Relaxed structures from a DFT study of interstitial O at the coherent twin boundary on (112) in Mo (Im-3m)

They can include metastable forms and reference structures, such as a clean host or a free molecule. Learned potentials proposed many of the starting structures, and made any amorphous part.

A guest at one site (Mo168O), relaxed in r2SCAN with the slip held:
169
Lattice="0 -8.9119 0 8.1861 4.4559 0 0 0 36.1514" pbc="T T T"
Mo 0.898 -6.693 1.225
Mo 3.627 -6.693 1.225
Mo 0.898 -2.237 1.225
Mo 3.627 -2.237 1.225
Mo 6.356 -2.237 1.225
Mo 6.356 2.219 1.225
Mo 2.716 -4.463 2.508
Mo 5.445 -4.463 2.508
Mo 2.716 -0.007 2.508
Mo 5.445 -0.007 2.508
Mo 8.173 -0.007 2.508
Mo 8.173 4.449 2.508
Mo 1.812 -6.687 3.796
Mo 1.812 -2.232 3.796
Mo 4.54 -2.232 3.796
Mo 7.269 -2.231 3.796
Mo 4.54 2.224 3.795
Mo 7.269 2.224 3.796
Mo 0.909 -4.455 5.071
Mo 3.637 -4.454 5.071
Mo 6.366 -4.455 5.071
Mo 0.909 0.002 5.071
Mo 3.637 0.002 5.071
Mo 6.366 0.002 5.071
Mo 2.714 -6.676 6.355
Mo 2.713 -2.22 6.356
Mo 5.442 -2.22 6.354
Mo 8.169 -2.22 6.356
Mo 5.44 2.236 6.356
Mo 8.171 2.236 6.356
Mo 1.818 -4.44 7.605
Mo 4.547 -4.439 7.607
Mo 7.275 -4.441 7.604
Mo 1.818 0.016 7.605
Mo 4.546 0.015 7.607
Mo 7.275 0.017 7.604
Mo 0.895 -6.653 8.958
Mo 3.617 -6.654 8.96
Mo 0.891 -2.197 8.962
Mo 3.618 -2.196 8.956
Mo 6.351 -2.197 8.959
Mo 6.35 2.259 8.961
Mo 1.786 -4.44 10.313
Mo 4.512 -4.442 10.314
Mo 7.242 -4.439 10.309
Mo 1.786 0.014 10.312
Mo 4.513 0.017 10.316
Mo 7.242 0.014 10.309
Mo 5.392 -2.22 11.549
Mo 2.685 -6.677 11.567
Mo 2.679 -2.221 11.572
Mo 8.133 -2.221 11.56
Mo 5.408 2.235 11.565
Mo 8.137 2.234 11.567
Mo 0.865 -4.452 12.846
Mo 6.319 -4.465 12.849
Mo 0.866 -0.003 12.847
Mo 3.601 -4.454 12.854
Mo 3.6 0.002 12.856
Mo 6.32 0.012 12.852
Mo 1.776 -6.689 14.109
Mo 1.776 -2.23 14.137
Mo 4.494 -2.23 14.141
Mo 7.173 -2.232 14.057
Mo 7.233 2.221 14.139
Mo 4.504 2.225 14.151
Mo 2.679 -4.45 15.411
Mo 5.404 -4.464 15.433
Mo 8.117 -4.484 15.401
Mo 2.678 -0.009 15.427
Mo 5.401 -0.004 15.436
Mo 8.126 0.009 15.413
Mo 0.669 -6.714 16.464
Mo 3.627 -6.681 16.727
Mo 0.9 -2.224 16.744
Mo 3.604 -2.234 16.737
Mo 6.294 -2.236 16.712
Mo 6.336 2.221 16.729
O 1.888 -6.526 17.977
Mo 7.271 -4.466 18.012
Mo 1.816 -4.435 18.022
Mo 4.561 -4.45 18.044
Mo 1.814 -0.033 18.024
Mo 4.543 -0.013 18.04
Mo 7.257 0 18.009
Mo 0 -6.685 19.319
Mo 0.021 -2.235 19.311
Mo 2.727 -2.225 19.306
Mo 5.485 -2.235 19.321
Mo 5.511 2.219 19.333
Mo 2.941 -6.717 19.606
Mo 0.949 -4.458 20.628
Mo 6.414 -4.464 20.614
Mo 3.686 -4.448 20.638
Mo 0.948 -0.008 20.617
Mo 3.696 -0.029 20.65
Mo 6.41 -0.006 20.615
Mo 1.859 -6.69 21.95
Mo 1.856 -2.232 21.909
Mo 4.587 -2.236 21.91
Mo 7.317 -2.232 21.891
Mo 7.325 2.224 21.906
Mo 4.645 2.224 21.995
Mo 0.038 -4.455 23.193
Mo 2.772 -4.452 23.202
Mo 5.505 -4.445 23.196
Mo 0.039 0 23.192
Mo 2.772 -0.006 23.202
Mo 5.507 -0.011 23.198
Mo 0.963 -6.678 24.483
Mo 3.705 -6.678 24.492
Mo 0.97 -2.222 24.477
Mo 3.699 -2.223 24.483
Mo 6.429 -2.223 24.482
Mo 6.445 2.234 24.499
Mo 1.874 -4.441 25.733
Mo 4.604 -4.442 25.735
Mo 7.333 -4.44 25.729
Mo 1.875 0.013 25.734
Mo 4.605 0.015 25.735
Mo 7.334 0.013 25.73
Mo 0.081 -6.654 27.085
Mo 2.803 -6.653 27.086
Mo 0.08 -2.197 27.088
Mo 2.807 -2.198 27.081
Mo 5.534 -2.197 27.082
Mo 5.533 2.259 27.086
Mo 1.843 -4.44 28.441
Mo 4.573 -4.439 28.44
Mo 7.301 -4.441 28.438
Mo 1.843 0.016 28.441
Mo 4.573 0.014 28.44
Mo 7.301 0.016 28.438
Mo 0.938 -6.676 29.686
Mo 3.669 -6.677 29.685
Mo 0.939 -2.221 29.685
Mo 3.667 -2.221 29.685
Mo 6.398 -2.221 29.685
Mo 6.396 2.235 29.686
Mo 0.003 -4.455 30.97
Mo 2.732 -4.455 30.97
Mo 5.461 -4.454 30.97
Mo 0.003 0.001 30.97
Mo 2.732 0.002 30.971
Mo 5.461 0.001 30.97
Mo 1.822 -6.688 32.245
Mo 1.821 -2.232 32.245
Mo 4.55 -2.232 32.244
Mo 7.279 -2.232 32.245
Mo 4.55 2.224 32.245
Mo 7.279 2.224 32.245
Mo 0.911 -4.463 33.533
Mo 3.64 -4.463 33.533
Mo 6.369 -4.463 33.533
Mo 0.911 -0.007 33.533
Mo 3.64 -0.008 33.533
Mo 6.369 -0.007 33.533
Mo 2.726 -6.693 34.815
Mo 2.726 -2.237 34.815
Mo 5.454 -2.237 34.815
Mo 8.183 -2.237 34.815
Mo 5.454 2.219 34.815
Mo 8.183 2.219 34.815
Mo 1.811 -4.466 36.096
Mo 4.54 -4.466 36.096
Mo 7.268 -4.466 36.096
Mo 1.811 -0.01 36.096
Mo 4.54 -0.01 36.096
Mo 7.268 -0.01 36.096
